Relaxed structures from a DFT study of interstitial Cu at the I1 stacking fault on (0001) in ZnO (P63mc)

They can include metastable forms and reference structures, such as a clean host or a free molecule. Learned potentials proposed many of the starting structures, and made any amorphous part.

A guest at one site (CuO108Zn108, charge +1), relaxed in r2SCAN:
217
Lattice="9.7068 -5.6042 0 0 11.2085 0 -1.6178 0.934 23.4646" pbc="T T T"
Cu 3.381 3.098 1.772
O 5.183 3.058 1.781
O 8.094 -2.757 1.943
O 3.172 -0.166 1.948
O -0.018 5.592 1.95
O 6.563 5.706 1.94
O 1.608 8.309 1.934
O 0.021 -0.001 1.963
O 6.444 0.014 1.955
O 1.566 2.794 1.967
O 8.125 2.806 1.954
O 3.25 5.593 1.964
O 4.855 8.401 1.955
Zn 6.488 -3.668 2.604
Zn 4.867 -0.958 2.602
Zn 8.066 -0.906 2.598
Zn -0.105 1.843 2.603
Zn 6.499 1.872 2.583
Zn 8.093 4.661 2.583
Zn -0.02 7.441 2.603
Zn 3.251 7.472 2.595
Zn 1.521 10.109 2.588
Zn 1.573 4.753 2.656
Zn 4.986 4.853 2.657
Zn 2.762 1.311 3.008
O 6.473 -3.731 4.577
O 1.617 -0.933 4.564
O 4.841 -0.938 4.579
O 8.076 -0.927 4.572
O -0.001 1.868 4.567
O 6.443 1.871 4.554
O 1.603 4.68 4.604
O 4.856 4.683 4.595
O 8.086 4.672 4.563
O -0.015 7.474 4.576
O 3.229 7.474 4.57
O 3.167 1.807 4.76
Zn 8.081 -2.79 5.225
Zn 6.458 0.007 5.216
Zn 4.838 2.806 5.203
Zn 8.066 2.805 5.207
Zn -0.029 5.618 5.238
Zn 3.232 5.615 5.234
Zn 6.49 5.615 5.236
Zn 1.605 8.39 5.223
Zn 4.853 8.394 5.222
Zn -0.009 11.202 5.223
Zn 1.551 2.846 5.301
Zn 3.241 -0.12 5.36
O 8.082 -2.803 7.188
O 6.46 -0.001 7.184
O 1.595 2.81 7.243
O 4.837 2.801 7.175
O 8.074 2.801 7.175
O -0.012 5.605 7.198
O 3.226 5.606 7.196
O 6.466 5.604 7.195
O 1.606 8.405 7.186
O 4.846 8.404 7.188
O -0.007 11.207 7.187
O 3.227 -0.026 7.282
Zn 8.078 -0.934 7.834
Zn 3.228 1.872 7.841
Zn 6.456 1.87 7.824
Zn 4.845 4.666 7.828
Zn 8.08 4.663 7.831
Zn -0.018 7.476 7.83
Zn 3.227 7.475 7.836
Zn 6.464 7.471 7.834
Zn 4.872 -0.952 7.867
Zn -0.023 1.858 7.855
Zn 1.608 4.688 7.856
Zn 1.584 10.257 7.869
O 4.854 -0.939 9.824
O 8.082 -0.934 9.8
O -0.011 1.864 9.815
O 3.23 1.868 9.808
O 6.463 1.868 9.791
O 1.612 4.674 9.816
O 4.848 4.668 9.795
O 8.083 4.668 9.796
O -0.008 7.471 9.796
O 3.23 7.471 9.801
O 6.466 7.471 9.799
O 1.604 10.267 9.826
Zn 8.079 -2.8 10.443
Zn 3.229 -0.001 10.439
Zn 6.47 0.005 10.445
Zn 1.611 2.801 10.441
Zn 4.848 2.802 10.439
Zn 8.081 2.8 10.434
Zn -0.009 5.606 10.442
Zn 3.235 5.603 10.442
Zn 6.466 5.602 10.434
Zn 1.61 8.395 10.447
Zn 4.848 8.398 10.447
Zn -0.014 11.206 10.453
O 8.085 -2.801 12.415
O 3.232 -0.001 12.415
O 6.47 0.002 12.417
O 1.615 2.801 12.416
O 4.852 2.802 12.412
O 8.087 2.801 12.408
O -0.003 5.603 12.415
O 3.235 5.601 12.415
O 6.47 5.603 12.409
O 1.615 8.399 12.418
O 4.852 8.403 12.419
O -0.005 11.207 12.423
Zn 8.084 -4.668 13.044
Zn 6.468 -1.867 13.044
Zn 1.615 0.934 13.045
Zn 4.849 0.934 13.042
Zn 8.089 0.935 13.043
Zn -0.002 3.734 13.046
Zn 3.233 3.733 13.045
Zn 6.47 3.735 13.039
Zn 1.617 6.532 13.046
Zn 4.853 6.534 13.044
Zn -0.002 9.337 13.042
Zn 3.232 9.339 13.04
O 8.091 -4.669 15.016
O 3.236 -1.869 15.013
O 6.474 -1.87 15.017
O 1.618 0.935 15.019
O 4.855 0.933 15.016
O 8.092 0.933 15.015
O 0.002 3.733 15.019
O 3.236 3.734 15.02
O 6.473 3.734 15.013
O 1.619 6.535 15.02
O 4.854 6.537 15.017
O 0.001 9.34 15.014
Zn 4.854 -2.801 15.633
Zn 8.091 -2.803 15.643
Zn 0.001 -0.001 15.637
Zn 3.236 -0.002 15.633
Zn 6.474 -0.001 15.633
Zn 1.618 2.801 15.645
Zn 4.856 2.8 15.636
Zn 8.092 2.801 15.635
Zn 0 5.601 15.639
Zn 3.238 5.602 15.639
Zn 6.474 5.603 15.63
Zn 1.619 8.407 15.634
O 4.858 -2.797 17.61
O 8.095 -2.804 17.622
O 0.004 -0.002 17.615
O 3.237 -0.002 17.61
O 6.479 -0.002 17.61
O 1.622 2.802 17.627
O 4.861 2.8 17.616
O 8.1 2.799 17.612
O 0.002 5.599 17.617
O 3.242 5.605 17.619
O 6.48 5.605 17.606
O 1.623 8.409 17.611
Zn 8.095 -4.674 18.233
Zn 3.24 -1.868 18.232
Zn 6.475 -1.867 18.229
Zn 1.622 0.928 18.231
Zn 4.857 0.925 18.218
Zn 8.092 0.933 18.231
Zn 0.002 3.736 18.24
Zn 3.244 3.736 18.228
Zn 6.484 3.739 18.215
Zn 1.618 6.542 18.217
Zn 4.866 6.543 18.217
Zn 0.007 9.34 18.234
O 3.242 -1.868 20.213
O 6.478 -1.866 20.212
O 1.625 0.927 20.216
O 4.858 0.915 20.199
O 8.093 0.933 20.214
O 0.004 3.735 20.23
O 3.255 3.739 20.219
O 6.494 3.743 20.195
O 1.614 6.545 20.198
O 4.878 6.548 20.197
O 8.098 6.531 20.216
O 0.01 9.34 20.216
Zn 4.86 -2.798 20.824
Zn 8.083 -2.813 20.813
Zn 0.007 -0.004 20.833
Zn 3.243 -0.004 20.835
Zn 6.478 -0.001 20.828
Zn 1.632 2.796 20.798
Zn 4.89 2.785 20.773
Zn 8.099 2.802 20.823
Zn 0.006 5.614 20.821
Zn 3.247 5.631 20.775
Zn 6.478 5.601 20.829
Zn 1.627 8.408 20.826
O 4.858 -2.788 22.806
O 8.076 -2.822 22.811
O 3.237 0.005 22.824
O 6.482 0 22.813
O 1.65 2.806 22.8
O 4.923 2.767 22.756
O 8.104 2.793 22.805
O 0.011 5.602 22.818
O 6.474 5.597 22.816
O 3.253 5.655 22.754
O 1.632 8.403 22.812
O 0.005 11.204 22.821
Zn 3.348 3.764 23.24
Zn -0.024 3.719 23.327
Zn 3.242 -1.866 23.432
Zn 6.468 -1.861 23.422
Zn 1.621 0.94 23.423
Zn 4.862 0.925 23.43
Zn 6.497 3.73 23.437
Zn -1.613 6.538 23.427
Zn 1.634 6.542 23.423
Zn 8.09 6.519 23.433
Zn 4.867 6.555 23.425
Zn 0.011 9.327 23.413

A guest at one site (CuO108Zn108, charge +1), relaxed in r2SCAN:
217
Lattice="9.7068 -5.6042 0 0 11.2085 0 -1.6178 0.934 23.4646" pbc="T T T"
Zn 8.1 -2.811 0.005
Zn 0.006 0.002 0
Zn 3.24 0 -0.002
Zn 1.624 2.797 0.015
Zn 0.01 5.597 0.003
Zn 3.237 5.597 -0.002
O 4.869 -2.805 1.961
O 8.109 -2.812 1.988
O 0.008 0.011 1.984
O 3.245 0.006 1.984
O 6.483 -0.002 1.955
O 1.629 2.801 2.003
O 4.858 2.793 1.982
O 8.099 2.806 1.962
O 0.016 5.599 1.987
O 3.237 5.601 1.983
O 6.485 5.605 1.963
O 1.628 8.408 1.957
Zn 6.48 -3.74 2.582
Zn 4.871 -0.938 2.567
Zn 8.092 -0.937 2.572
Zn 0.014 1.868 2.624
Zn 3.245 1.867 2.613
Zn 6.489 1.862 2.569
Zn 1.628 4.668 2.614
Zn 4.87 4.672 2.559
Zn 8.097 4.67 2.581
Zn 0.011 7.48 2.568
Zn 3.246 7.481 2.568
Zn 1.623 10.269 2.572
O 4.879 -0.939 4.547
O 6.502 1.86 4.55
O 4.883 4.68 4.54
O 0.015 7.487 4.548
O 3.251 7.493 4.549
O 6.484 -3.738 4.565
O 8.087 -0.937 4.554
O 0.029 1.877 4.629
O 3.248 1.87 4.619
O 1.632 4.669 4.62
O 8.1 4.672 4.564
O 1.621 10.263 4.554
Zn 3.251 -0.039 5.133
Zn 4.904 2.819 5.133
Zn -0.02 5.626 5.133
Zn 3.283 5.629 5.132
Zn 4.87 -2.799 5.179
Zn 8.084 -2.792 5.173
Zn 6.477 0.003 5.186
Zn 1.643 2.809 5.227
Zn 8.107 2.804 5.179
Zn 6.491 5.608 5.185
Zn 1.63 8.4 5.185
Zn 0.013 11.188 5.173
O 3.25 -0.076 7.118
O 4.931 2.833 7.116
O -0.052 5.643 7.118
O 3.308 5.645 7.116
O 4.877 -2.8 7.159
O 8.084 -2.787 7.167
O 6.466 0.008 7.167
O 8.109 2.811 7.159
O 6.497 5.611 7.167
O 1.629 8.387 7.167
O 0.018 11.185 7.167
O 1.668 2.823 7.322
Zn 3.412 1.767 7.61
Zn 1.625 4.862 7.608
Zn -0.045 1.835 7.683
Zn 4.879 -0.954 7.812
Zn 8.081 -0.92 7.793
Zn 6.514 1.869 7.797
Zn 4.881 4.679 7.789
Zn 8.091 4.662 7.795
Zn 0.002 7.493 7.811
Zn 3.265 7.497 7.797
Zn 6.472 7.467 7.795
Zn 1.632 10.249 7.794
Zn 1.88 2.946 9.472
O 3.381 1.802 9.628
O 1.64 4.818 9.627
O -0.068 1.821 9.721
O 4.857 -0.936 9.786
O 8.089 -0.928 9.772
O 6.497 1.858 9.771
O 8.069 4.645 9.775
O 4.845 4.657 9.767
O 0.007 7.465 9.785
O 3.246 7.488 9.771
O 6.447 7.456 9.775
O 1.63 10.259 9.772
Zn 4.845 -2.794 10.428
Zn 7.989 -2.764 10.415
Zn 3.231 -0.001 10.422
Zn 6.465 0.004 10.423
Zn 4.899 2.798 10.418
Zn 8.099 2.779 10.428
Zn 0.004 5.589 10.421
Zn 3.262 5.634 10.417
Zn 6.463 5.591 10.42
Zn 1.625 8.387 10.423
Zn -0.01 11.09 10.415
Cu 0.718 2.272 11.316
O 8.072 -2.81 12.413
O 3.242 -0.026 12.399
O 6.465 -0.013 12.402
O 4.838 2.786 12.387
O 8.074 2.795 12.402
O -0.011 5.609 12.397
O 3.221 5.586 12.387
O 6.461 5.59 12.396
O 1.611 8.395 12.402
O 4.847 8.384 12.402
O -0.008 11.185 12.413
O 1.571 2.765 12.821
Zn 8.07 0.937 13.048
Zn 6.457 3.724 13.045
Zn 4.843 6.519 13.045
Zn 3.236 9.309 13.048
Zn 6.441 -1.875 13.059
Zn 4.852 0.923 13.051
Zn 3.254 3.738 13.065
Zn 1.615 6.53 13.051
Zn 8.068 6.518 13.064
Zn -0.013 9.305 13.06
Zn 1.654 0.782 13.197
Zn -0.106 3.83 13.195
O 6.456 -1.881 15.024
O 4.847 0.919 15.019
O 8.08 0.925 15.016
O 3.242 3.732 15.043
O 6.46 3.722 15.013
O 1.609 6.528 15.019
O 4.843 6.523 15.012
O 8.078 6.523 15.028
O -0.011 9.322 15.025
O 3.231 9.324 15.017
O 1.615 0.874 15.129
O -0.046 3.751 15.127
Zn 1.61 2.79 15.639
Zn 8.051 -2.829 15.7
Zn 3.263 -0.035 15.708
Zn 6.468 -0.012 15.663
Zn 4.848 2.786 15.671
Zn 8.073 2.79 15.664
Zn -0.009 5.633 15.706
Zn 3.226 5.595 15.67
Zn 6.453 5.586 15.661
Zn 1.613 8.397 15.664
Zn 4.843 8.385 15.663
Zn -0.035 11.176 15.702
O 6.469 -0.01 17.632
O 1.613 2.792 17.625
O 4.852 2.79 17.639
O 8.083 2.791 17.633
O 3.231 5.597 17.638
O 6.464 5.593 17.63
O 1.614 8.396 17.633
O 4.849 8.393 17.632
O 8.075 -2.818 17.661
O 3.243 -0.017 17.667
O -0.004 5.607 17.665
O -0.015 11.191 17.663
Zn 6.459 -1.874 18.276
Zn 1.613 0.928 18.259
Zn 4.859 0.927 18.281
Zn 8.078 0.928 18.28
Zn -0.002 3.724 18.26
Zn 3.226 3.724 18.259
Zn 6.467 3.727 18.267
Zn 1.62 6.532 18.281
Zn 4.85 6.526 18.269
Zn 8.076 6.524 18.285
Zn -0.005 9.32 18.277
Zn 3.232 9.32 18.278
O 6.471 -1.874 20.246
O 1.617 0.93 20.237
O 8.088 0.926 20.25
O 0.001 3.729 20.237
O 3.233 3.729 20.236
O 6.472 3.73 20.24
O 4.853 6.529 20.242
O 0 9.331 20.249
O 3.236 9.329 20.248
O 4.858 0.927 20.251
O 1.619 6.53 20.251
O 8.087 6.532 20.253
Zn 8.093 -2.805 20.869
Zn 3.232 -0.005 20.858
Zn 6.474 -0.01 20.876
Zn 1.616 2.796 20.865
Zn 4.851 2.799 20.86
Zn 8.087 2.794 20.868
Zn 0 5.592 20.868
Zn 3.236 5.593 20.868
Zn 6.471 5.597 20.867
Zn 1.618 8.397 20.87
Zn 4.857 8.397 20.867
Zn 0.003 11.204 20.864
O 4.865 -2.804 22.842
O 8.1 -2.802 22.847
O 0.005 0.001 22.844
O 3.235 -0.002 22.837
O 1.619 2.801 22.845
O 4.855 2.802 22.837
O 8.093 2.793 22.844
O 0.005 5.594 22.848
O 3.24 5.598 22.847
O 6.481 5.603 22.842
O 1.624 8.398 22.845
O 6.481 -0.008 22.852
Zn 3.244 -1.871 23.447
Zn 4.857 0.931 23.441
Zn 6.475 3.734 23.449
Zn 4.861 6.535 23.449
Zn 0.005 9.338 23.444
Zn 3.237 3.729 23.462

A guest at one site (CuO108Zn108, charge +1), relaxed in r2SCAN:
217
Lattice="9.7068 -5.6042 0 0 11.2085 0 -1.6178 0.934 23.4646" pbc="T T T"
Zn 4.861 -2.806 0.006
Zn 8.094 -2.803 0.021
Zn 0.003 0.006 0.003
Zn 6.479 -0.002 0.006
Zn 1.615 2.799 0.003
Zn 0.001 5.6 0.004
Zn 6.477 5.608 0.004
O 8.087 -2.8 2.008
O 0 0.015 1.987
O 3.229 0.005 1.962
O 6.479 0.001 1.989
O 1.606 2.796 1.987
O 4.846 2.802 1.965
O 8.086 2.808 1.96
O -0.008 5.602 1.99
O 3.231 5.606 1.96
O 6.47 5.614 1.99
O 1.615 8.415 1.965
O 4.857 8.401 1.989
Zn 6.471 -3.734 2.618
Zn 1.619 -0.93 2.584
Zn 4.844 -0.927 2.562
Zn 8.088 -0.933 2.618
Zn -0.005 1.872 2.627
Zn 3.234 1.867 2.584
Zn 6.469 1.881 2.573
Zn 1.622 4.67 2.576
Zn 4.844 4.669 2.569
Zn 8.092 4.668 2.576
Zn -0.003 7.483 2.569
Zn 3.224 7.47 2.573
O 4.832 -0.92 4.543
O 4.836 4.669 4.55
O -0.007 7.491 4.55
O 6.467 -3.73 4.624
O 1.615 -0.928 4.567
O 8.083 -0.931 4.624
O -0.02 1.881 4.632
O 3.231 1.87 4.567
O 6.464 1.893 4.554
O 1.628 4.671 4.558
O 8.095 4.663 4.558
O 3.212 7.468 4.554
Zn 6.432 0.029 5.136
Zn 0.029 5.63 5.136
Zn 6.465 5.569 5.136
Zn 4.81 8.428 5.136
Zn 8.072 -2.791 5.23
Zn 3.224 0.008 5.189
Zn 1.631 2.816 5.177
Zn 4.844 2.809 5.181
Zn 8.086 2.799 5.188
Zn 3.238 5.611 5.188
Zn 1.608 8.413 5.181
Zn -0.004 11.192 5.177
O 6.407 0.045 7.119
O 6.465 5.532 7.121
O 0.06 5.648 7.121
O 4.784 8.441 7.119
O 3.218 0.011 7.17
O 1.631 2.822 7.17
O 4.837 2.808 7.162
O 8.086 2.787 7.171
O 3.248 5.616 7.171
O 1.605 8.419 7.162
O -0.009 11.19 7.17
O 8.047 -2.777 7.326
Zn 8.09 -0.737 7.612
Zn 6.303 7.375 7.612
Zn 0.053 1.839 7.687
Zn 1.624 -0.938 7.798
Zn 4.834 -0.921 7.793
Zn 3.243 1.867 7.798
Zn 6.45 1.897 7.8
Zn 8.083 4.649 7.797
Zn 1.634 4.688 7.797
Zn 4.836 4.654 7.815
Zn 0.006 7.497 7.815
Zn 3.201 7.478 7.8
Zn 7.835 -2.654 9.475
O 8.076 -0.782 9.631
O 6.334 7.41 9.631
O 0.076 1.825 9.724
O 4.87 -0.942 9.77
O 3.268 1.856 9.779
O 6.469 1.888 9.774
O 1.626 4.681 9.776
O 4.858 4.673 9.789
O 8.085 4.66 9.776
O 0.002 7.469 9.789
O 3.218 7.466 9.774
O 1.646 10.254 9.779
Zn 3.253 -0.008 10.423
Zn 6.453 0.035 10.42
Zn 1.727 2.845 10.419
Zn 4.87 2.815 10.431
Zn 8.09 2.787 10.426
Zn 0.005 5.594 10.425
Zn 3.25 5.613 10.426
Zn 6.484 5.608 10.425
Zn 1.616 8.388 10.431
Zn 4.816 8.407 10.42
Zn 0.018 11.095 10.419
Cu -0.709 2.279 11.319
O 4.877 -2.813 12.39
O 3.254 -0.009 12.399
O 6.494 -0.013 12.39
O 1.644 2.799 12.417
O 4.868 2.785 12.405
O 8.104 2.796 12.405
O 0.02 5.614 12.401
O 3.25 5.596 12.405
O 6.474 5.584 12.401
O 1.641 8.404 12.405
O 0.017 11.19 12.417
O 8.145 -2.833 12.825
Zn 3.259 -1.875 13.048
Zn 4.872 0.92 13.048
Zn 6.461 -1.861 13.067
Zn 1.647 0.918 13.068
Zn 8.101 0.93 13.054
Zn 3.275 3.735 13.064
Zn 6.479 3.71 13.051
Zn 1.646 6.546 13.051
Zn 4.864 6.532 13.054
Zn 0.022 9.309 13.064
Zn 0.115 3.836 13.199
Zn 8.062 6.391 13.199
O 3.255 -1.878 15.015
O 6.473 -1.868 15.045
O 1.638 0.924 15.032
O 4.872 0.924 15.015
O 8.106 0.929 15.022
O 3.259 3.728 15.029
O 6.484 3.725 15.02
O 1.635 6.535 15.02
O 4.868 6.528 15.022
O 0.02 9.326 15.029
O 0.054 3.756 15.132
O 8.1 6.483 15.132
Zn 8.105 -2.81 15.641
Zn 3.262 -0.014 15.664
Zn 6.489 -0.004 15.673
Zn 1.664 2.78 15.705
Zn 4.873 2.786 15.667
Zn 8.102 2.798 15.667
Zn 0.018 5.638 15.71
Zn 3.247 5.597 15.667
Zn 6.452 5.574 15.71
Zn 1.643 8.4 15.667
Zn 4.867 8.395 15.673
Zn 0.044 11.181 15.705
O 8.101 -2.807 17.628
O 3.252 -0.008 17.633
O 6.484 -0.003 17.64
O 4.868 2.793 17.637
O 8.1 2.797 17.636
O 3.247 5.599 17.636
O 1.634 8.4 17.637
O 4.863 8.399 17.64
O 0.023 -0.012 17.667
O 1.641 2.79 17.667
O 0.013 5.612 17.669
O 6.472 5.591 17.669
Zn 8.101 -4.671 18.261
Zn 3.25 -1.872 18.273
Zn 6.487 -1.876 18.263
Zn 1.641 0.922 18.289
Zn 4.866 0.926 18.273
Zn 8.093 0.933 18.283
Zn 0.008 3.728 18.261
Zn 3.258 3.735 18.278
Zn 6.484 3.722 18.284
Zn 1.638 6.537 18.284
Zn 4.858 6.537 18.283
Zn 0.013 9.324 18.278
O 8.095 -4.67 20.239
O 3.246 -1.87 20.245
O 6.478 -1.871 20.239
O 4.862 0.928 20.245
O 0.004 3.732 20.239
O 3.247 3.735 20.249
O 0.008 9.333 20.249
O 1.631 0.928 20.259
O 8.092 0.93 20.253
O 6.479 3.731 20.255
O 1.627 6.536 20.255
O 4.86 6.539 20.253
Zn 4.865 -2.801 20.875
Zn 8.095 -2.804 20.868
Zn 0.003 -0.002 20.861
Zn 3.248 -0.006 20.879
Zn 6.477 -0.009 20.875
Zn 1.622 2.803 20.861
Zn 4.861 2.794 20.87
Zn 8.098 2.796 20.875
Zn 0.005 5.597 20.867
Zn 3.246 5.602 20.875
Zn 6.481 5.605 20.867
Zn 1.629 8.406 20.87
O 8.086 -2.799 22.847
O -0.004 0.003 22.839
O 1.615 2.806 22.839
O 4.855 2.796 22.846
O 8.093 2.796 22.849
O -0.001 5.6 22.846
O 3.244 5.606 22.849
O 6.475 5.609 22.846
O 1.625 8.41 22.846
O 4.862 -2.799 22.853
O 3.242 -0.002 22.856
O 6.474 -0.007 22.853
Zn 1.616 0.936 23.447
Zn 6.473 3.738 23.446
Zn 1.619 6.538 23.446
Zn 3.235 3.734 23.451
Zn 0.003 9.344 23.451

A guest at one site (CuO108Zn108, charge +1), relaxed in r2SCAN:
217
Lattice="9.7068 -5.6042 0 0 11.2085 0 -1.6178 0.934 23.4646" pbc="T T T"
Cu 1.618 0.935 1.37
O 8.048 -2.778 1.949
O 4.895 2.826 1.949
O 1.618 8.358 1.949
O 3.273 -0.021 1.961
O 6.47 0.009 1.953
O 1.618 2.845 1.961
O 8.098 2.799 1.953
O -0.007 5.599 1.953
O 3.243 5.599 1.953
O 6.473 5.613 1.953
O 4.846 8.403 1.953
O -0.036 11.187 1.961
Zn 4.896 -0.958 2.607
Zn 8.081 -0.912 2.601
Zn 6.495 1.865 2.601
Zn 8.047 4.646 2.607
Zn 1.618 4.719 2.607
Zn 4.863 4.692 2.601
Zn -0.014 7.454 2.601
Zn 3.25 7.454 2.601
Zn 6.448 7.469 2.601
Zn -0.134 1.945 2.705
Zn 3.37 1.945 2.705
Zn 1.618 10.12 2.705
O 6.471 -3.734 4.572
O 4.855 -0.934 4.573
O 8.088 -0.934 4.572
O -0.009 1.874 4.621
O 3.246 1.874 4.621
O 6.472 1.87 4.572
O 1.618 4.672 4.573
O 4.856 4.67 4.572
O 8.089 4.67 4.573
O 0.002 7.471 4.572
O 3.235 7.471 4.572
O 1.618 10.264 4.621
Zn 3.249 -0.007 5.239
Zn 6.472 0.004 5.221
Zn 1.618 2.817 5.239
Zn 8.093 2.8 5.221
Zn -0.003 5.603 5.221
Zn 3.24 5.603 5.221
Zn 6.471 5.608 5.221
Zn 4.851 8.404 5.221
Zn -0.012 11.201 5.239
Zn 8.062 -2.786 5.251
Zn 4.882 2.819 5.251
Zn 1.618 8.374 5.251
O 4.853 -2.802 7.187
O 8.085 -2.8 7.206
O -0.001 -0.001 7.199
O 3.237 -0.001 7.199
O 6.472 0.001 7.187
O 1.618 2.804 7.199
O 4.858 2.805 7.206
O 8.09 2.802 7.187
O 0 5.604 7.187
O 3.237 5.604 7.187
O 6.472 5.605 7.187
O 1.618 8.402 7.206
Zn 1.618 -0.935 7.836
Zn 4.858 -0.936 7.834
Zn 8.089 -0.928 7.837
Zn 0 1.869 7.836
Zn 3.237 1.869 7.836
Zn 6.477 1.866 7.836
Zn 1.618 4.675 7.834
Zn 4.854 4.676 7.836
Zn 8.086 4.668 7.834
Zn -0.004 7.469 7.836
Zn 3.241 7.469 7.836
Zn 6.467 7.47 7.837
O 6.471 -3.736 9.802
O 1.618 -0.934 9.803
O 4.855 -0.934 9.801
O 8.089 -0.933 9.802
O 0 1.869 9.803
O 3.236 1.869 9.803
O 6.473 1.868 9.802
O 1.619 4.671 9.801
O 4.855 4.672 9.802
O 8.089 4.67 9.801
O -0.001 7.471 9.802
O 3.238 7.472 9.802
Zn 4.854 -2.801 10.438
Zn 8.089 -2.802 10.436
Zn 0 0 10.436
Zn 3.236 0 10.435
Zn 6.471 0 10.438
Zn 1.618 2.803 10.436
Zn 4.855 2.803 10.435
Zn 8.09 2.803 10.438
Zn 0.001 5.603 10.438
Zn 3.236 5.604 10.438
Zn 6.473 5.605 10.438
Zn 1.618 8.406 10.435
O 4.854 -2.802 12.413
O 8.09 -2.802 12.413
O 0 0.001 12.413
O 3.235 0.001 12.412
O 6.471 0 12.413
O 1.617 2.802 12.413
O 4.854 2.803 12.411
O 8.09 2.803 12.413
O 0.001 5.603 12.414
O 3.236 5.604 12.413
O 6.473 5.605 12.414
O 1.618 8.406 12.411
Zn 8.091 -4.669 13.043
Zn 3.235 -1.867 13.037
Zn 6.473 -1.869 13.039
Zn 1.618 0.935 13.042
Zn 4.853 0.934 13.037
Zn 8.09 0.934 13.038
Zn 0 3.735 13.043
Zn 3.235 3.735 13.038
Zn 6.471 3.737 13.038
Zn 1.618 6.538 13.038
Zn 4.854 6.538 13.038
Zn 0.001 9.342 13.038
O 8.09 -4.669 15.02
O 3.236 -1.867 15.013
O 6.474 -1.87 15.015
O 1.617 0.935 15.019
O 4.853 0.933 15.013
O 8.091 0.934 15.014
O 0 3.735 15.02
O 3.233 3.734 15.014
O 6.471 3.737 15.014
O 1.617 6.538 15.014
O 4.854 6.537 15.014
O 0.001 9.344 15.014
Zn 4.854 -2.802 15.629
Zn 8.09 -2.802 15.641
Zn 0.001 0.001 15.64
Zn 3.236 0 15.635
Zn 6.472 0 15.629
Zn 1.618 2.802 15.64
Zn 4.853 2.802 15.629
Zn 8.09 2.803 15.629
Zn 0 5.604 15.636
Zn 3.235 5.603 15.629
Zn 6.472 5.604 15.636
Zn 1.618 8.407 15.629
O 4.855 -2.802 17.609
O 8.09 -2.802 17.624
O 0.001 0.001 17.624
O 3.236 0 17.617
O 6.472 -0.001 17.609
O 1.617 2.802 17.624
O 4.852 2.802 17.609
O 8.09 2.804 17.609
O 0.001 5.605 17.618
O 3.235 5.603 17.609
O 6.472 5.604 17.618
O 1.618 8.408 17.609
Zn 6.468 -1.866 18.226
Zn 1.621 0.933 18.232
Zn 4.858 0.936 18.221
Zn 8.086 0.937 18.221
Zn 0.001 3.739 18.232
Zn 3.24 3.738 18.226
Zn 6.471 3.732 18.221
Zn 1.622 6.541 18.221
Zn 4.85 6.54 18.221
Zn 8.087 6.537 18.232
Zn 0.001 9.337 18.226
Zn 3.237 9.336 18.221
O 6.468 -1.866 20.212
O 1.625 0.93 20.225
O 4.863 0.936 20.204
O 8.083 0.941 20.204
O 0 3.744 20.225
O 3.24 3.739 20.212
O 6.469 3.727 20.204
O 1.625 6.545 20.204
O 4.845 6.541 20.204
O 8.083 6.535 20.225
O 0 9.336 20.212
O 3.239 9.332 20.204
Zn 8.082 -2.798 20.807
Zn 3.258 -0.012 20.796
Zn 6.475 0.002 20.826
Zn 1.625 2.806 20.808
Zn 4.854 2.799 20.826
Zn 8.086 2.804 20.826
Zn 0 5.629 20.796
Zn 3.233 5.606 20.826
Zn 6.45 5.592 20.796
Zn 1.621 8.408 20.826
Zn 4.854 8.403 20.826
Zn 0 11.201 20.808
O 8.087 -2.801 22.809
O 3.284 -0.027 22.789
O 6.484 -0.002 22.812
O 1.621 2.804 22.809
O 4.846 2.793 22.812
O 8.085 2.814 22.812
O 3.224 5.602 22.812
O 6.424 5.577 22.789
O 0.001 5.66 22.789
O 1.623 8.418 22.812
O 4.862 8.397 22.812
O 0 11.206 22.809
Zn 1.692 0.892 23.33
Zn 0 3.822 23.33
Zn 8.016 6.496 23.33
Zn 6.465 -1.864 23.43
Zn 4.875 0.933 23.438
Zn 8.08 0.954 23.438
Zn 3.242 3.74 23.43
Zn 6.46 3.719 23.438
Zn 4.833 6.537 23.438
Zn 1.628 6.558 23.438
Zn 0 9.333 23.43
Zn 3.248 9.323 23.438
